Relaxed crystal structures

Ba2In3Bi4 (Cmce), relaxed in r2SCAN+rVV10:
{"group": "Cmce", "cell": {"a": 7.393, "b": 17.591, "c": 9.246}, "sites": [["Ba", "8f", 0, 0.1153, 0.4247], ["In", "4a", 0, 0, 0], ["In", "8e", 0.25, 0.2808, 0.25], ["Bi", "8e", 0.25, 0.4523, 0.25], ["Bi", "8f", 0, 0.1857, 0.0501]]}

BaAg3In3 (Pmmn), relaxed in r2SCAN+rVV10:
{"group": "Pmmn", "origin": 2, "cell": {"a": 4.715, "b": 7.765, "c": 9.247}, "sites": [["Ba", "2a", 0.25, 0.25, 0.2418], ["Ag", "2b", 0.25, 0.75, 0.4442], ["Ag", "4e", 0.25, 0.0342, 0.9185], ["In", "2b", 0.25, 0.75, 0.1288], ["In", "4e", 0.25, 0.0557, 0.6156]]}

BaPdIn3 (Cmcm), relaxed in r2SCAN+rVV10:
{"group": "Cmcm", "cell": {"a": 6.955, "b": 11.471, "c": 6.677}, "sites": [["Ba", "4c", 0, 0.2405, 0.25], ["Pd", "4c", 0, 0.8944, 0.25], ["In", "4c", 0, 0.6612, 0.25], ["In", "8e", 0.2557, 0, 0]]}

BaPdIn3 (I4mm), relaxed in r2SCAN+rVV10:
{"group": "I4mm", "cell": {"a": 4.763, "c": 11.753}, "sites": [["Ba", "2a", 0, 0, 0.013], ["Pd", "2a", 0, 0, 0.6406], ["In", "2a", 0, 0, 0.4123], ["In", "4b", 0, 0.5, 0.2531]]}

BaAgIn4 (Cmcm), relaxed in r2SCAN+rVV10:
{"group": "Cmcm", "cell": {"a": 4.765, "b": 17.655, "c": 7.624}, "sites": [["Ba", "4c", 0, 0.3782, 0.25], ["Ag", "4c", 0, 0.7261, 0.25], ["In", "4a", 0, 0, 0], ["In", "4c", 0, 0.5688, 0.25], ["In", "8f", 0, 0.1805, 0.0546]]}

BaAgIn4 (Cmcm), relaxed in PBEsol:
{"group": "Cmcm", "cell": {"a": 4.737, "b": 17.567, "c": 7.557}, "sites": [["Ba", "4c", 0, 0.3781, 0.25], ["Ag", "4c", 0, 0.7257, 0.25], ["In", "4a", 0, 0, 0], ["In", "4c", 0, 0.5683, 0.25], ["In", "8f", 0, 0.1807, 0.0534]]}

BaPd2In2 (P4/nmm), relaxed in r2SCAN+rVV10:
{"group": "P4/nmm", "origin": 2, "cell": {"a": 4.797, "c": 10.587}, "sites": [["Ba", "2c", 0.25, 0.25, 0.2382], ["Pd", "2a", 0.75, 0.25, 0], ["Pd", "2c", 0.25, 0.25, 0.6263], ["In", "2b", 0.75, 0.25, 0.5], ["In", "2c", 0.25, 0.25, 0.8822]]}

BaPd2In2 (P21/m), relaxed in r2SCAN+rVV10:
{"group": "P2_1/m", "cell": {"a": 4.832, "b": 4.747, "c": 10.635, "beta": 92.51}, "sites": [["Ba", "2e", 0.2319, 0.25, 0.2397], ["Pd", "2e", 0.8081, 0.25, 0.0005], ["Pd", "2e", 0.2663, 0.25, 0.6283], ["In", "2e", 0.7538, 0.25, 0.5004], ["In", "2e", 0.2955, 0.25, 0.8852]]}
